Relaxed structures from a DFT study of a stack of α-In2Se3 (fourfold side down), α-In2Se3 (fourfold side down) and α-In2Se3 (fourfold side up) (bottom to top) in AbBcA BaAcB AcBbA stacking; sites lettered from the bottom, anions in capitals

They can include metastable forms, forms that only their symmetry keeps from distorting, and reference structures, such as a clean host or a free molecule. Many lattices were held, and may come from another functional.

A free-standing sheet (6 In and 9 Se atoms), relaxed in r2SCAN+rVV10:
15
Lattice="3.4881 -2.0138 0 3.4881 2.0138 0 0 0 41" pbc="T T F"
Se 0 0 7.296
In 2.325 0 8.537
Se 2.325 0 11.049
In 4.651 0 12.731
Se 0 0 14.048
Se 2.325 0 17.154
In 0 0 18.394
Se 0 0 20.906
In 4.651 0 22.588
Se 2.325 0 23.905
Se 0 0 26.924
In 4.651 0 28.238
Se 2.325 0 29.924
In 2.325 0 32.434
Se 0 0 33.678

A free-standing sheet (6 In and 9 Se atoms), relaxed in rev-vdW-DF2:
15
Lattice="3.5131 -2.0283 0 3.5131 2.0283 0 0 0 41" pbc="T T F"
Se 0 0 7.331
In 2.342 0 8.592
Se 2.342 0 11.137
In 4.684 0 12.811
Se 0 0 14.156
Se 2.342 0 17.147
In 0 0 18.409
Se 0 0 20.957
In 4.684 0 22.629
Se 2.342 0 23.976
Se 0 0 26.783
In 4.684 0 28.124
Se 2.342 0 29.806
In 2.342 0 32.348
Se 0 0 33.615

A free-standing sheet (6 In and 9 Se atoms), relaxed in optB86b-vdW:
15
Lattice="3.505 -2.0236 0 3.505 2.0236 0 0 0 41" pbc="T T F"
Se 0 0 7.323
In 2.337 0 8.588
Se 2.337 0 11.13
In 4.673 0 12.804
Se 0 0 14.15
Se 2.337 0 17.141
In 0 0 18.406
Se 0 0 20.951
In 4.673 0 22.624
Se 2.337 0 23.973
Se 0 0 26.794
In 4.673 0 28.137
Se 2.337 0 29.819
In 2.337 0 32.358
Se 0 0 33.628

A free-standing sheet (6 In and 9 Se atoms), relaxed in LDA:
15
Lattice="3.4482 -1.9908 0 3.4482 1.9908 0 0 0 41" pbc="T T F"
Se 0 0 7.657
In 2.299 0 8.897
Se 2.299 0 11.401
In 4.598 0 13.038
Se 0 0 14.365
Se 2.299 0 17.207
In 0 0 18.451
Se 0 0 20.959
In 4.598 0 22.593
Se 2.299 0 23.924
Se 0 0 26.571
In 4.598 0 27.896
Se 2.299 0 29.539
In 2.299 0 32.041
Se 0 0 33.286
